Relaxed surfaces of Zr5Sb2C3 (R-3m)

Miller indices refer to the conventional cell with roughly a = 3.5 Å, c = 49.1 Å. A slab's termination, or an adsorbate's site, needn't be the most stable one. Unless it was free, the lattice is the bulk crystal's, which may come from another functional.

A (01-18) slab (12 C, 8 Sb and 20 Zr atoms), relaxed in r2SCAN:
40
Lattice="3.4309 0 0 0 18.4683 0 0 0 25.8905" pbc="T T F"
Zr 0 18.04 7.588
Sb 0 15.227 7.697
Zr 1.715 12.806 8.546
C 1.715 0.222 8.796
C 0 11.415 8.876
Sb 0 4.167 9.017
C 0 8.105 9.339
Zr 1.715 9.716 9.267
Zr 1.715 6.614 9.545
Zr 1.715 16.724 10.12
Zr 0 0.983 10.191
Sb 1.715 13.987 11.084
Zr 0 11.536 11.237
C 1.715 10.042 11.516
C 0 17.459 11.53
Zr 0 8.337 11.722
C 1.715 6.638 11.815
Sb 1.715 2.646 11.927
Zr 0 5.132 12.047
Zr 1.715 18.186 12.933
Zr 0 15.549 12.958
Zr 1.715 10.135 13.844
Sb 0 12.62 13.963
C 0 8.628 14.075
Zr 1.715 6.929 14.169
C 0 5.224 14.374
C 1.715 16.276 14.36
Zr 1.715 3.73 14.653
Sb 0 1.279 14.807
Zr 1.715 14.284 15.699
Zr 0 17.01 15.771
Zr 0 8.652 16.345
Zr 0 5.551 16.623
C 1.715 7.161 16.551
Sb 1.715 11.099 16.874
C 1.715 3.852 17.014
C 0 15.044 17.094
Zr 0 2.46 17.344
Sb 1.715 0.039 18.194
Zr 1.715 15.694 18.302

A (0001) slab (3 C, 2 Sb and 5 Zr atoms), relaxed in r2SCAN with the first 4 atoms held:
10
Lattice="3.4309 0 0 -1.7154 2.9712 0 0 0 29.3976" pbc="T T F"
Sb 0 0 12.231
Zr 1.715 0.99 14.517
C 0 1.981 15.671
Zr 0 0 17.064
Zr 0 0 7.507
C 0 1.981 8.683
Zr 1.715 0.99 9.931
C 1.715 0.99 18.462
Zr 0 1.981 19.623
Sb 0 0 22.047

A (10-14) slab (12 C, 8 Sb and 20 Zr atoms), relaxed in r2SCAN:
40
Lattice="3.4309 0 0 0 17.1462 0 0 0 28.7039" pbc="T T F"
Zr 0 0.556 7.692
Sb 0 3.322 8.251
C 1.715 16.923 8.766
Zr 1.715 5.533 9.536
C 0 6.893 10.098
Zr 0 15.944 10.221
Zr 1.715 1.484 10.398
Zr 1.715 8.39 10.71
Sb 0 10.848 10.68
C 1.715 14.778 11.303
C 0 0.543 11.661
Sb 1.715 3.965 11.843
Zr 0 6.337 12.41
Zr 0 13.758 12.358
C 1.715 7.798 12.933
Zr 1.715 16.527 12.946
Zr 0 2.081 13.377
Zr 0 9.28 13.492
Sb 1.715 11.725 13.781
C 0 15.303 14.129
C 1.715 1.157 14.575
Sb 0 4.735 14.923
Zr 1.715 7.18 15.212
Zr 1.715 14.379 15.327
C 0 8.662 15.771
Zr 0 17.079 15.758
Zr 1.715 2.702 16.346
Zr 1.715 10.123 16.294
Sb 0 12.495 16.861
C 1.715 15.916 17.043
C 0 1.682 17.401
Sb 1.715 5.612 18.024
Zr 0 8.07 17.994
Zr 0 14.976 18.306
Zr 1.715 0.516 18.483
C 1.715 9.567 18.606
Zr 0 10.927 19.168
C 0 16.683 19.938
Sb 1.715 13.138 20.453
Zr 1.715 15.904 21.012

A (01-12) slab (12 C, 8 Sb and 20 Zr atoms), relaxed in r2SCAN with the first 16 atoms held:
40
Lattice="3.4309 0 0 0 16.7995 0 0 0 28.6128" pbc="T T F"
C 1.715 0.799 12.012
Sb 0 11.299 12.261
C 1.715 7.699 12.831
Zr 0 16.099 12.831
Sb 0 4.099 13.401
C 1.715 14.599 13.65
Zr 0 8.797 13.959
Zr 1.715 1.712 14.115
Zr 0 13.336 14.498
Zr 1.715 6.251 14.654
C 0 0.449 14.962
Sb 1.715 10.949 15.212
C 0 7.349 15.782
Zr 1.715 15.748 15.782
Sb 1.715 3.749 16.352
C 0 14.248 16.601
Sb 0 4.814 7.08
Zr 1.715 2.521 8.337
Zr 1.715 6.769 8.823
C 0 1.264 9.097
C 0 7.9 9.848
Zr 1.715 16.536 10.043
Sb 1.715 4.446 10.432
C 0 15.008 10.734
Zr 1.715 9.039 10.996
Zr 0 2.134 11.243
Zr 1.715 13.739 11.532
Zr 0 6.519 11.766
Zr 1.715 8.528 16.847
Zr 0 1.309 17.081
Zr 1.715 12.914 17.369
Zr 0 6.009 17.617
C 1.715 0.04 17.878
Sb 0 10.601 18.181
Zr 0 15.311 18.57
C 1.715 7.148 18.764
C 1.715 13.784 19.515
Zr 0 8.278 19.79
Zr 0 12.526 20.276
Sb 1.715 10.233 21.533

A (0001) slab (3 C, 2 Sb and 5 Zr atoms), relaxed in r2SCAN with the first 3 atoms held:
10
Lattice="3.4309 0 0 -1.7154 2.9712 0 0 0 29.3959" pbc="T T F"
Zr 1.715 0.99 12.594
Sb 0 1.981 14.88
Zr 1.715 0.99 17.165
Zr 0 0 7.537
C 1.715 0.99 8.617
Zr 0 1.981 10.063
C 0 0 11.44
C 0 0 18.402
Zr 0 1.981 19.631
Sb 1.715 0.99 22.05

A (0 1 -1 11) slab (30 C, 20 Sb and 50 Zr atoms), relaxed in r2SCAN:
100
Lattice="6.8618 0 0 1.7154 19.9246 0 0 0 27.4387" pbc="T T F"
C 5.145 0.933 7.749
Sb 3.384 4.794 8.209
Sb 6.907 4.795 8.209
Sb 3.433 16.044 8.318
Sb 6.855 15.988 8.288
Zr 3.429 18.936 8.509
Zr 6.863 18.896 8.491
Zr 3.501 1.667 8.806
Zr 6.79 1.668 8.805
Zr 1.714 13.447 8.759
Zr 5.147 13.444 8.759
C 3.43 12.011 8.892
C 6.861 12.011 8.891
Zr 5.145 7.136 9.035
Zr 1.715 7.152 9.041
C 3.432 8.644 8.994
C 6.859 8.644 8.994
Zr 1.715 10.269 9.081
Zr 5.146 10.262 9.081
C 1.726 19.383 9.874
C 5.137 19.382 9.873
Sb 1.716 2.942 10.882
Sb 5.147 2.953 10.854
Zr 1.728 17.204 10.877
Zr 5.135 17.2 10.877
Zr 3.431 11.852 11.228
Zr 6.861 11.852 11.23
C 1.715 6.907 11.297
C 5.146 6.899 11.289
C 1.715 10.315 11.336
C 5.146 10.314 11.332
Zr 3.427 5.388 11.377
Zr 6.865 5.388 11.377
Zr 3.431 8.611 11.375
Zr 6.861 8.61 11.375
Sb 1.716 14.319 11.418
Sb 5.144 14.314 11.427
Zr 3.432 19.844 11.393
Zr 6.861 19.798 11.428
C 3.429 17.677 12.403
C 6.864 17.671 12.402
Sb 3.436 1.255 13.405
Sb 6.859 1.254 13.405
Zr 3.435 15.598 13.52
Zr 6.859 15.598 13.515
Zr 1.715 10.158 13.641
Zr 5.146 10.154 13.635
C 3.43 5.22 13.677
C 6.863 5.22 13.677
Zr 1.715 6.929 13.722
Zr 5.146 6.926 13.717
Zr 1.716 3.701 13.803
Zr 5.147 3.697 13.798
C 3.431 8.635 13.762
C 6.861 8.635 13.762
Zr 1.719 18.182 13.923
Zr 5.143 18.182 13.918
Sb 3.426 12.6 14.033
Sb 6.865 12.601 14.033
C 1.714 16.109 15.037
C 5.148 16.103 15.036
Zr 5.145 13.935 16.046
Zr 1.716 13.981 16.01
Sb 3.433 19.466 16.012
Sb 6.861 19.461 16.021
C 1.716 3.541 16.107
C 5.147 3.54 16.103
Zr 3.431 5.244 16.064
Zr 6.863 5.245 16.063
C 5.147 6.948 16.142
C 1.716 6.956 16.149
Zr 3.435 8.467 16.061
Zr 6.859 8.467 16.062
Zr 3.431 2.003 16.21
Zr 6.863 2.003 16.208
Sb 1.715 10.901 16.584
Sb 5.146 10.913 16.557
Zr 3.442 16.58 16.561
Zr 6.85 16.575 16.561
C 3.441 14.398 17.565
C 6.852 14.397 17.564
Zr 1.715 3.593 18.357
Zr 5.147 3.586 18.358
C 3.429 5.211 18.445
C 6.864 5.211 18.444
Zr 1.716 6.719 18.404
Zr 5.147 6.703 18.397
C 3.432 1.844 18.547
C 6.863 1.843 18.547
Zr 3.361 12.188 18.633
Zr 6.934 12.187 18.634
Zr 1.715 0.411 18.68
Zr 5.147 0.408 18.68
Zr 5.148 14.844 18.93
Zr 1.714 14.884 18.948
Sb 5.144 17.736 19.12
Sb 3.478 9.061 19.229
Sb 6.817 9.06 19.229
Sb 1.722 17.792 19.151
C 1.717 12.922 19.69

A (0 2 -2 13) slab (24 C, 16 Sb and 40 Zr atoms), relaxed in r2SCAN with the first 36 atoms held:
80
Lattice="3.4309 0 0 1.7154 35.7627 0 0 0 27.7912" pbc="T T F"
Sb 3.431 20.786 11.658
C 3.431 31.967 11.726
Zr 1.715 18.296 11.759
Zr 3.431 5.214 12.019
Zr 1.715 7.853 11.975
C 1.715 24.415 11.997
Zr 1.715 30.534 12.235
C 3.431 16.863 12.267
Sb 3.431 28.044 12.336
Zr 1.715 15.207 12.69
Sb 3.431 2.37 13.044
C 3.431 13.551 13.112
Zr 3.431 35.643 13.145
C 1.715 5.999 13.383
Zr 1.715 22.561 13.405
Zr 3.431 25.2 13.361
Zr 1.715 12.118 13.621
Sb 3.431 9.628 13.722
C 1.715 34.21 13.653
Zr 3.431 32.554 14.076
Sb 1.715 19.716 14.43
Zr 3.431 17.227 14.531
C 1.715 30.897 14.498
Zr 3.431 6.783 14.747
Zr 1.715 4.145 14.791
C 3.431 23.345 14.769
C 1.715 15.794 15.039
Zr 3.431 29.464 15.007
Sb 1.715 26.975 15.108
Zr 3.431 14.137 15.462
Sb 1.715 1.3 15.816
C 1.715 12.481 15.884
Zr 1.715 34.573 15.917
Zr 1.715 24.13 16.133
C 3.431 4.929 16.155
Zr 3.431 21.491 16.177
Sb 3.431 4.682 7.128
Zr 1.715 2.137 7.754
Zr 1.715 24.695 8.07
C 3.431 0.741 8.191
Sb 1.715 21.884 8.321
Zr 3.431 34.772 8.734
C 1.715 33.166 9.037
Zr 3.431 19.378 9.175
C 3.431 25.446 9.228
Zr 1.715 6.192 9.288
Sb 1.715 29.232 9.268
C 1.715 17.968 9.49
Zr 3.431 31.701 9.464
Zr 3.431 16.279 10.063
Sb 1.715 3.5 10.25
C 1.715 14.676 10.391
Zr 3.431 1.033 10.476
C 3.431 6.99 10.559
Zr 3.431 23.548 10.636
Zr 1.715 26.298 10.585
Sb 1.715 10.767 10.68
Zr 3.431 13.229 10.845
C 3.431 35.307 10.902
Zr 1.715 33.636 11.369
Zr 3.431 11.002 16.302
C 3.431 33.148 16.383
Sb 1.715 8.505 16.584
Zr 1.715 31.504 16.694
Zr 1.715 16.103 17.311
C 3.431 29.816 17.281
Zr 3.431 3.099 17.498
Zr 1.715 5.786 17.542
Sb 3.431 18.568 17.482
C 1.715 22.298 17.562
Zr 1.715 28.4 17.589
C 3.431 14.654 17.752
Zr 1.715 13.036 18.062
Sb 3.431 25.86 18.427
C 3.431 11.362 18.617
Zr 3.431 23.046 18.721
C 1.715 3.835 18.912
Zr 1.715 9.966 18.988
Sb 3.431 7.495 19.93
Zr 3.431 4.671 20.042

A (02-27) slab (24 C, 16 Sb and 40 Zr atoms), relaxed in r2SCAN with the first 37 atoms held:
80
Lattice="3.4309 0 0 1.7154 34.0773 0 0 0 29.0534" pbc="T T F"
Zr 3.431 6.163 11.844
Sb 1.715 20.864 11.864
Zr 1.715 13.235 12.302
Zr 1.715 32.868 12.335
Zr 3.431 18.424 12.368
Sb 3.431 10.795 12.806
Zr 1.715 25.496 12.826
C 3.431 31.303 13.021
C 1.715 7.159 13.062
C 1.715 17.093 13.103
Sb 3.431 3.523 13.318
Zr 3.431 22.9 13.298
Zr 1.715 1.083 13.823
Zr 3.431 15.527 13.789
Zr 1.715 29.972 13.756
Zr 3.431 8.155 14.281
Sb 3.431 27.532 14.261
C 1.715 13.962 14.476
C 1.715 23.896 14.517
C 1.715 33.829 14.558
Zr 1.715 5.559 14.753
Sb 3.431 20.26 14.773
Zr 3.431 12.631 15.211
Zr 3.431 32.264 15.244
Zr 1.715 17.82 15.277
Sb 1.715 10.191 15.715
Zr 3.431 24.892 15.735
C 1.715 30.698 15.93
C 3.431 6.555 15.971
C 3.431 16.488 16.012
Sb 1.715 2.919 16.227
Zr 1.715 22.295 16.207
Zr 3.431 0.479 16.732
Zr 1.715 14.923 16.699
Zr 3.431 29.367 16.665
Zr 1.715 7.551 17.19
Sb 1.715 26.927 17.17
Sb 3.431 4.822 7.08
Zr 1.715 2.43 8.132
Sb 3.431 21.514 8.617
C 3.431 1.117 8.786
Zr 1.715 6.637 8.971
Zr 1.715 19.078 9.582
Zr 3.431 33.572 9.59
C 3.431 7.688 10.078
C 1.715 32.027 10.148
C 3.431 17.745 10.19
Sb 1.715 4.168 10.383
Zr 1.715 23.391 10.472
Zr 3.431 30.65 10.823
Zr 3.431 1.776 10.993
Zr 1.715 16.144 11.038
Sb 1.715 28.185 11.066
Zr 1.715 8.701 11.341
C 1.715 0.377 11.649
C 3.431 14.579 11.61
C 3.431 24.412 11.568
C 3.431 13.335 17.384
C 3.431 23.323 17.428
C 3.431 33.229 17.416
Zr 3.431 5.012 17.692
Zr 1.715 11.933 18.035
Zr 1.715 31.66 17.997
Sb 1.715 19.564 18.089
Zr 3.431 17.105 18.238
Sb 3.431 9.544 18.649
Zr 1.715 24.428 18.637
C 3.431 30.112 18.842
C 1.715 15.761 18.903
C 1.715 6.026 18.955
Zr 3.431 21.791 19.105
Zr 3.431 14.198 19.448
Zr 1.715 28.762 19.377
Zr 3.431 7.077 20.062
C 1.715 12.59 20.252
C 1.715 22.779 20.352
Sb 3.431 26.487 20.662
Zr 3.431 11.271 20.902
Zr 3.431 23.76 21.345
Sb 1.715 8.882 21.962

A (10-11) slab (12 C, 8 Sb and 20 Zr atoms), relaxed in r2SCAN with the first 20 atoms held:
40
Lattice="3.4309 0 0 -1.7154 16.7117 0 0 0 29.2788" pbc="T T F"
Zr 1.715 14.287 11.757
Zr 1.715 9.724 12.027
Sb 1.715 5.001 12.308
Zr 1.715 0.176 12.594
Sb 0 12.063 12.881
Zr 0 7.34 13.161
Zr 0 2.777 13.432
C 1.715 15.556 13.666
C 1.715 8.62 14.077
C 1.715 1.684 14.489
Zr 0 14.463 14.723
Zr 0 9.9 14.993
Sb 0 5.177 15.274
Zr 0 0.352 15.56
Sb 1.715 12.239 15.847
Zr 1.715 7.516 16.127
Zr 1.715 2.953 16.398
C 0 15.732 16.632
C 0 8.796 17.043
C 0 1.86 17.455
Zr 0 2.303 7.725
C 1.715 1.288 8.6
Sb 0 4.937 8.775
Zr 0 0.045 9.851
Zr 1.716 7.083 10.372
Zr 1.715 2.715 10.499
C 0 15.399 10.766
C 0.001 8.416 11.08
C 0 1.524 11.54
Zr 1.715 14.578 17.629
Zr 1.715 10.18 17.885
Zr 1.716 0.468 18.373
Sb 1.715 5.476 18.597
Sb 0 12.464 18.83
Zr 0 7.881 19.133
C 1.715 15.82 19.58
C 1.715 9.277 20.033
Zr 0 14.735 20.559
Zr 0 10.528 20.873
Sb 1.715 12.736 22.242

A (02-21) slab (21 C, 14 Sb and 35 Zr atoms), relaxed in r2SCAN with the first 35 atoms held:
70
Lattice="3.4309 0 0 -1.7154 33.3793 0 0 0 28.6407" pbc="T T F"
C 1.715 15.136 11.838
Zr 1.715 19.074 11.955
Zr 1.715 23.643 12.091
Sb 1.715 28.372 12.231
Zr 1.715 33.203 12.374
Sb 0 4.655 12.518
Zr 0 9.384 12.658
Zr 0 13.953 12.794
C 0 17.891 12.911
C 0 24.836 13.117
C 0 31.781 13.323
Zr 1.715 2.34 13.44
Zr 1.715 6.909 13.575
Sb 1.715 11.638 13.716
Zr 1.715 16.469 13.859
Sb 1.715 21.3 14.003
Zr 1.715 26.029 14.143
Zr 1.715 30.598 14.279
C 0 1.157 14.396
C 0 8.102 14.602
C 0 15.047 14.808
Zr 0 18.986 14.925
Zr 0 23.555 15.06
Sb 0 28.284 15.201
Zr 0 33.115 15.344
Sb 1.715 4.567 15.488
Zr 1.715 9.296 15.628
Zr 1.715 13.865 15.764
C 1.715 17.803 15.881
C 1.715 24.748 16.087
C 1.715 31.693 16.293
Zr 0 2.252 16.41
Zr 0 6.821 16.545
Sb 0 11.55 16.686
Zr 0 16.381 16.829
Zr 1.715 2.381 7.718
Sb 1.715 21.425 7.671
C 0 1.288 8.49
Sb 1.715 4.917 9.002
Zr 0 19.217 9.074
Zr 0 23.582 9.206
Zr 0 33.319 9.626
C 1.715 18.021 9.923
C 1.715 24.828 10.08
C 1.715 31.888 10.422
Zr 0 2.531 10.511
Zr 0 6.916 10.765
Zr 0 16.591 11.035
Sb 0 21.367 10.995
Zr 0 26.053 11.144
Zr 0 30.707 11.32
C 1.715 1.258 11.445
C 1.715 8.172 11.589
Zr 0 26.052 17.046
Zr 0 30.445 17.179
C 1.715 1.044 17.318
Sb 0 21.304 17.371
C 1.715 8.066 17.62
C 1.715 14.923 17.835
Zr 1.715 23.656 18.093
Zr 1.715 32.954 18.148
Sb 1.715 28.243 18.19
Zr 0 9.306 18.493
Zr 0 13.68 18.643
C 0 24.97 19.109
C 0 31.524 19.234
Sb 1.715 11.455 20.007
Zr 1.715 26.141 20.056
Zr 1.715 30.347 20.112
Sb 0 28.215 21.619

A (0 1 -1 17) slab (30 C, 20 Sb and 50 Zr atoms), relaxed in r2SCAN:
100
Lattice="6.8618 0 0 1.7154 23.702 0 0 0 25.4563" pbc="T T F"
Sb 1.479 12.774 7.098
Sb 5.366 12.794 7.088
C 6.861 17.31 7.689
Zr 6.86 15.244 8.125
Zr 3.43 15.131 8.155
Zr 3.43 1.66 8.334
Zr 6.861 1.661 8.333
C 1.715 3.071 8.495
C 5.146 3.07 8.495
Sb 1.751 21.241 8.742
Sb 5.111 21.243 8.739
Zr 1.657 17.812 8.835
Zr 5.205 17.817 8.832
Zr 3.43 4.716 8.966
Zr 6.861 4.716 8.967
C 1.716 6.418 9.078
C 5.144 6.418 9.074
Zr 3.431 7.834 9.206
Zr 6.862 7.835 9.219
Sb 1.697 10.442 9.437
Sb 5.152 10.433 9.464
C 1.727 15.602 9.602
C 5.134 15.603 9.601
Zr 1.736 13.306 10.184
Zr 5.123 13.304 10.182
Zr 3.431 23.244 10.166
Zr 6.862 23.229 10.155
C 3.434 1.033 10.43
C 6.858 1.033 10.43
Zr 1.715 2.67 10.87
Zr 5.146 2.664 10.868
Sb 6.861 18.772 11.05
Sb 3.432 18.772 11.065
C 3.431 4.31 11.204
C 6.86 4.31 11.204
Zr 3.431 15.749 11.163
Zr 6.861 15.7 11.205
Zr 1.715 5.823 11.402
Zr 5.146 5.82 11.4
C 3.434 13.438 11.75
C 6.859 13.43 11.724
Sb 3.43 8.191 11.999
Sb 6.861 8.183 12.008
Zr 1.718 21.006 12.032
Zr 5.144 21.006 12.033
Zr 3.431 11.135 12.125
Zr 6.861 11.138 12.12
C 3.431 22.534 12.271
C 6.862 22.529 12.264
Zr 3.431 0.485 12.728
Zr 6.862 0.485 12.728
C 1.715 2.143 13.193
C 5.146 2.138 13.185
Zr 1.716 13.533 13.337
Zr 5.146 13.536 13.331
Zr 3.433 3.666 13.423
Zr 6.859 3.666 13.424
Sb 1.716 16.489 13.448
Sb 5.147 16.481 13.458
C 1.718 11.241 13.733
C 5.144 11.233 13.706
Zr 6.862 18.849 14.054
Zr 3.431 18.851 14.056
Zr 5.147 8.923 14.293
Zr 1.716 8.971 14.251
C 1.717 20.361 14.252
C 5.146 20.361 14.252
Sb 1.716 5.899 14.406
Sb 5.146 5.899 14.391
Zr 3.431 22.008 14.588
Zr 6.863 22.001 14.586
C 1.719 23.638 15.027
C 5.144 23.638 15.026
Zr 1.715 1.443 15.302
Zr 5.147 1.427 15.29
Zr 3.454 11.367 15.275
Zr 6.841 11.365 15.273
C 3.443 9.069 15.855
C 6.85 9.069 15.854
Sb 3.425 14.238 15.993
Sb 6.88 14.229 16.019
Zr 1.716 16.836 16.237
Zr 5.147 16.838 16.25
C 3.433 18.254 16.382
C 6.861 18.254 16.379
Zr 1.716 19.956 16.489
Zr 5.147 19.956 16.491
Zr 3.372 6.854 16.625
Zr 6.92 6.859 16.621
Sb 3.466 3.428 16.717
Sb 6.826 3.431 16.715
C 3.431 21.601 16.961
C 6.862 21.601 16.962
Zr 1.716 23.011 17.124
Zr 5.147 23.011 17.123
Zr 1.718 9.427 17.331
Zr 5.147 9.541 17.302
C 1.717 7.361 17.767
Sb 3.212 11.878 18.368
Sb 7.098 11.898 18.359

A (01-15) slab (12 C, 8 Sb and 20 Zr atoms), relaxed in r2SCAN with the first 19 atoms held:
40
Lattice="3.4309 0 0 1.7154 17.4018 0 0 0 27.7398" pbc="T T F"
Zr 1.715 8.323 11.695
Zr 1.715 15.711 11.821
Zr 3.431 5.696 11.948
C 3.431 14.093 12.374
Zr 1.715 12.705 12.995
Sb 3.431 2.942 13.197
C 1.715 6.587 13.246
Sb 3.431 10.232 13.294
Zr 1.715 0.469 13.496
C 1.715 16.482 14.117
Zr 3.431 7.478 14.543
Zr 3.431 14.865 14.67
Zr 1.715 4.851 14.796
C 1.715 13.248 15.223
Zr 3.431 11.86 15.844
Sb 1.715 2.097 16.045
C 3.431 5.742 16.094
Sb 1.715 9.386 16.143
Zr 1.715 17.025 16.344
Sb 3.431 4.775 7.119
Zr 1.715 2.282 7.936
C 3.431 0.922 8.475
Zr 1.715 6.455 9.149
Zr 3.431 16.642 9.146
C 1.715 15.054 9.573
Zr 3.431 13.627 10.13
Sb 1.715 11.149 10.165
Sb 1.715 3.842 10.317
C 3.431 7.353 10.353
Zr 3.431 1.399 10.733
C 3.431 17.349 11.27
C 3.431 15.645 16.916
Zr 1.715 6.742 17.388
Zr 1.715 14.03 17.364
Zr 3.431 4.04 17.577
C 3.431 12.412 18.079
Zr 1.715 11.02 18.497
C 1.715 4.905 18.914
Sb 3.431 8.613 19.578
Zr 3.431 5.819 19.982
